Relaxed crystal structures

Ba4H6O (P42/nmc), relaxed in r2SCAN:
{"group": "P4_2/nmc", "origin": 2, "cell": {"a": 8.811, "c": 6.415}, "sites": [["Ba", "8g", 0.25, 0.0024, 0.0514], ["O", "2a", 0.75, 0.25, 0.75], ["H", "4d", 0.25, 0.25, 0.2897], ["H", "8f", 0.5314, 0.4686, 0.25]]}

Ba4H6O (P63mc), relaxed in r2SCAN:
{"group": "P6_3mc", "cell": {"a": 9.044, "c": 6.552}, "sites": [["Ba", "2b", "1/3", "2/3", 0.48], ["Ba", "6c", 0.1843, 0.8157, 1.0022], ["O", "2b", "1/3", "2/3", 0.1011], ["H", "6c", 0.1517, 0.8483, 0.422], ["H", "6c", 0.4743, 0.5257, 0.7408]]}

BaAgSeF (P4/nmm), relaxed in r2SCAN:
{"group": "P4/nmm", "origin": 2, "cell": {"a": 4.355, "c": 9.481}, "sites": [["Ag", "2a", 0.75, 0.25, 0], ["Ba", "2c", 0.25, 0.25, 0.3411], ["Se", "2c", 0.25, 0.25, 0.8185], ["F", "2b", 0.75, 0.25, 0.5]]}
